Relaxed structures: Fd-3m LaMg2(111) on Fm-3m LaTe(100)

3 cells of LaMg2(111) on 5 of LaTe(100), with [10-1] along [001]; the film is strained by +4.4% and +0.5% in the plane and −2.0% along its normal. The learned potential PET-MAD placed the film on the substrate, for up to three pairs of terminations. DFT then relaxed up to 6 Å on each side of the interface, with the rest of the substrate held and the rest of the film rigid, and the same atoms of each slab alone.

The interface (38 La, 36 Mg and 20 Te atoms), relaxed in r2SCAN+rVV10:
94
Lattice="4.5725 4.5725 0 -13.7174 9.1449 0 0 0 38.4" pbc="T T F"
Te -4.557 4.565 6.605
Te 0.015 4.565 6.605
Te -13.702 9.137 6.605
Te -9.13 9.137 6.605
Te -4.557 9.137 6.605
La -2.271 2.28 7.018
La -6.843 6.853 7.018
La -2.271 6.853 7.018
La -11.416 11.425 7.018
La -6.843 11.425 7.018
La -4.565 4.566 9.938
La 0.008 4.566 9.938
La -9.137 9.139 9.938
La -4.565 9.139 9.938
La -9.137 13.711 9.938
Te -2.278 2.281 10.092
Te -6.85 6.853 10.092
Te -2.278 6.853 10.092
Te -11.423 11.426 10.092
Te -6.85 11.426 10.092
Te -0.036 4.523 13.223
Te -4.545 4.57 13.183
Te -13.711 9.145 13.181
Te -9.087 9.151 13.175
Te -4.512 9.212 13.178
La -11.402 11.411 13.228
La -2.331 2.229 13.346
La -6.77 6.909 13.336
La -2.276 6.872 13.388
La -6.816 11.468 13.429
Te 2.179 2.258 16.329
La -9.022 9.409 16.348
La -0.254 4.316 16.449
La -4.605 4.675 16.366
La -4.365 9.237 16.364
La -9.129 13.563 16.377
Te -2.504 2.004 16.612
Te -6.778 7.064 16.598
Te -2.22 6.852 16.676
Te -6.597 11.538 16.863
La 0.175 7.439 19.208
La -6.248 8.97 19.242
La -11.896 10.736 19.341
Mg -6.96 5.385 19.428
Mg -8.562 11.651 19.486
Mg -0.844 3.947 19.708
La 2.618 5.076 19.808
La -3.358 6.517 19.828
La -9.491 7.911 19.92
Mg -4.174 9.493 22.042
Mg -2.637 3.452 22.102
Mg -5.716 4.199 22.098
Mg -0.329 5.733 22.12
Mg -6.477 7.184 22.059
Mg -12.535 8.748 22.089
Mg -7.254 10.315 22.105
Mg 0.398 2.703 22.192
Mg -10.209 11.076 22.172
La 2.732 4.935 23.905
La -3.385 6.475 23.898
La -9.495 7.966 23.909
Mg 0.154 7.496 24.596
Mg -5.942 9.02 24.596
Mg -12.039 10.544 24.596
La -0.876 3.95 25.254
La -6.973 5.474 25.254
La -8.497 11.571 25.254
Mg -0.103 0.889 27.075
Mg 2.187 3.172 27.078
Mg -3.909 4.696 27.078
Mg 1.422 6.223 27.071
Mg -1.627 6.985 27.075
Mg -4.675 7.747 27.071
Mg -7.724 8.509 27.075
Mg -10.771 9.271 27.071
Mg -5.433 10.793 27.078
La -0.851 3.924 28.957
La -6.947 5.448 28.957
La -8.471 11.544 28.957
Mg 2.685 4.954 29.508
Mg -3.411 6.478 29.508
Mg -9.508 8.002 29.508
La 0.125 7.503 30.189
La -5.972 9.027 30.189
La -12.069 10.551 30.189
Mg -1.398 2.159 31.898
Mg 0.898 4.458 31.9
Mg -2.154 5.208 31.906
Mg -5.199 5.982 31.9
Mg -8.25 6.733 31.906
Mg -2.922 8.256 31.898
Mg -9.019 9.78 31.898
Mg -6.723 12.079 31.9
Mg -9.774 12.829 31.906

The strained slab of Fd-3m LaMg2(111) alone (18 La and 36 Mg atoms), relaxed in r2SCAN+rVV10:
54
Lattice="4.5725 4.5725 0 -13.7174 9.1449 0 0 0 25.92" pbc="T T F"
La -4.4 2.941 6.585
La -5.924 9.039 6.585
La -12.022 10.561 6.585
Mg -0.859 3.964 6.917
Mg -6.955 5.488 6.916
Mg -8.482 11.584 6.916
La 2.701 4.964 7.686
La -3.394 6.486 7.686
La -9.493 8.011 7.687
Mg 0.41 2.693 9.482
Mg -2.619 3.451 9.485
Mg -5.687 4.216 9.481
Mg -0.348 5.722 9.486
Mg -6.445 7.246 9.485
Mg -12.542 8.77 9.486
Mg -4.142 9.549 9.484
Mg -7.211 10.313 9.481
Mg -10.24 11.073 9.484
La 2.718 4.959 11.342
La -3.378 6.484 11.34
La -9.473 8.01 11.34
Mg -4.414 2.944 11.968
Mg -5.938 9.04 11.968
Mg -12.035 10.565 11.968
La -0.872 3.97 12.627
La -6.969 5.495 12.627
La -8.493 11.591 12.627
Mg -0.099 0.909 14.447
Mg 1.426 6.243 14.444
Mg -1.623 7.006 14.447
Mg -4.671 7.767 14.444
Mg -7.72 8.53 14.447
Mg -10.767 9.291 14.444
Mg 2.192 3.192 14.45
Mg -3.905 4.717 14.45
Mg -5.429 10.813 14.45
La -0.846 3.944 16.33
La -6.943 5.468 16.33
La -8.467 11.565 16.33
Mg 2.689 4.974 16.88
Mg -3.407 6.498 16.88
Mg -9.504 8.022 16.88
La 0.129 7.524 17.562
La -5.968 9.048 17.562
La -12.065 10.572 17.562
Mg -1.394 2.18 19.27
Mg 0.902 4.478 19.272
Mg -2.15 5.229 19.279
Mg -5.194 6.002 19.272
Mg -8.246 6.753 19.279
Mg -2.918 8.276 19.27
Mg -9.015 9.8 19.27
Mg -6.719 12.099 19.272
Mg -9.77 12.85 19.279

The interface (38 La, 36 Mg and 20 Te atoms), relaxed in r2SCAN+rVV10:
94
Lattice="4.5725 4.5725 0 -13.7174 9.1449 0 0 0 38.4" pbc="T T F"
Te -4.557 4.565 6.566
Te 0.015 4.565 6.566
Te -13.702 9.137 6.566
Te -9.13 9.137 6.566
Te -4.557 9.137 6.566
La -2.271 2.28 6.978
La -6.843 6.853 6.978
La -2.271 6.853 6.978
La -11.416 11.425 6.978
La -6.843 11.425 6.978
La -4.565 4.566 9.898
La 0.008 4.566 9.898
La -9.137 9.139 9.898
La -4.565 9.139 9.898
La -9.137 13.711 9.898
Te -2.278 2.281 10.053
Te -6.85 6.853 10.053
Te -2.278 6.853 10.053
Te -11.423 11.426 10.053
Te -6.85 11.426 10.053
Te 0.019 4.576 13.112
Te -4.55 4.577 13.152
La -6.842 6.861 13.236
Te -13.7 9.148 13.194
Te -4.556 9.147 13.157
La -6.842 11.444 13.188
La -2.266 2.288 13.299
La 2.297 2.296 13.277
La -2.259 6.862 13.274
Te -9.125 9.155 13.357
La 0.013 4.602 16.264
Te -6.856 11.475 16.325
La -0.029 0.068 16.433
La -4.532 4.572 16.36
La -4.535 9.148 16.365
Te -6.794 6.834 16.476
Te -2.26 6.872 16.523
Te -2.284 2.327 16.595
Te -11.383 11.423 16.56
La -9.029 9.077 16.936
Mg -1.98 4.268 19.195
Mg 0.362 6.611 19.194
Mg -6.486 11.113 19.172
Mg 1.161 3.475 19.29
Mg -8.071 5.96 19.329
Mg -5.905 8.129 19.334
Mg -11.753 9.537 19.326
Mg -9.48 11.807 19.328
Mg -5.076 5.13 19.565
La -2.773 7.399 20.742
La -1.076 1.129 21.005
La -8.83 8.882 21.054
Mg -3.65 3.713 21.672
Mg -5.261 9.894 21.72
Mg -11.328 11.389 21.692
La -0.193 4.831 22.111
La -6.278 6.345 22.425
La -7.771 12.409 22.38
Mg 0.621 1.73 24.143
Mg -2.426 2.491 24.139
Mg 2.912 4.013 24.146
Mg -3.185 5.537 24.146
Mg -9.282 7.061 24.146
Mg -0.903 7.826 24.143
Mg -3.951 8.588 24.139
Mg -7 9.351 24.143
Mg -10.047 10.112 24.139
La -0.121 4.762 25.965
La -6.218 6.287 25.965
La -7.742 12.383 25.965
Mg -1.154 1.224 26.622
Mg -2.678 7.321 26.622
Mg -8.775 8.845 26.622
La -3.709 3.775 27.28
La -5.233 9.871 27.28
La -11.329 11.396 27.28
Mg -0.645 3.013 29.081
Mg -6.742 4.537 29.081
Mg 1.621 5.285 29.078
Mg -1.411 6.05 29.076
Mg -4.475 6.81 29.078
Mg -7.507 7.575 29.076
Mg -10.572 8.334 29.078
Mg -13.604 9.099 29.076
Mg -8.266 10.633 29.081
La -3.683 3.757 30.832
La -5.207 9.853 30.832
La -11.303 11.377 30.832
Mg -0.163 4.791 31.641
Mg -6.259 6.315 31.641
Mg -7.784 12.412 31.641
La -1.212 1.261 31.944
La -2.736 7.358 31.944
La -8.833 8.882 31.944

The strained slab of Fd-3m LaMg2(111) alone (18 La and 36 Mg atoms), relaxed in r2SCAN+rVV10:
54
Lattice="4.5725 4.5725 0 -13.7174 9.1449 0 0 0 25.92" pbc="T T F"
Mg -1.938 4.259 6.55
Mg 1.128 3.514 6.559
Mg -4.968 5.039 6.559
Mg -8.035 5.783 6.55
Mg 0.383 6.583 6.55
Mg -5.713 8.107 6.551
Mg -11.81 9.631 6.551
Mg -6.492 11.135 6.559
Mg -9.559 11.88 6.55
La -1.146 1.22 8.399
La -2.669 7.316 8.398
La -8.766 8.841 8.399
Mg -3.706 3.78 9
Mg -5.23 9.876 9
Mg -11.327 11.4 9
La -0.191 4.832 9.48
La -6.287 6.356 9.481
La -7.811 12.451 9.48
Mg 0.615 1.743 11.475
Mg -2.432 2.505 11.471
Mg 2.906 4.027 11.478
Mg -3.191 5.551 11.478
Mg -9.287 7.075 11.478
Mg -0.909 7.84 11.475
Mg -3.956 8.601 11.471
Mg -7.006 9.364 11.475
Mg -10.053 10.125 11.471
La -0.127 4.776 13.297
La -6.224 6.3 13.297
La -7.748 12.397 13.297
Mg -1.16 1.238 13.954
Mg -2.684 7.334 13.954
Mg -8.78 8.858 13.954
La -3.714 3.788 14.612
La -5.239 9.885 14.612
La -11.335 11.409 14.612
Mg -0.651 3.026 16.413
Mg -6.748 4.55 16.413
Mg 1.616 5.299 16.41
Mg -1.417 6.064 16.408
Mg -4.481 6.823 16.41
Mg -7.513 7.588 16.408
Mg -10.578 8.347 16.41
Mg -13.61 9.112 16.408
Mg -8.272 10.647 16.413
La -3.688 3.77 18.164
La -5.213 9.867 18.164
La -11.309 11.391 18.164
Mg -0.169 4.804 18.973
Mg -6.265 6.329 18.973
Mg -7.789 12.425 18.973
La -1.218 1.275 19.276
La -2.742 7.372 19.276
La -8.838 8.896 19.276
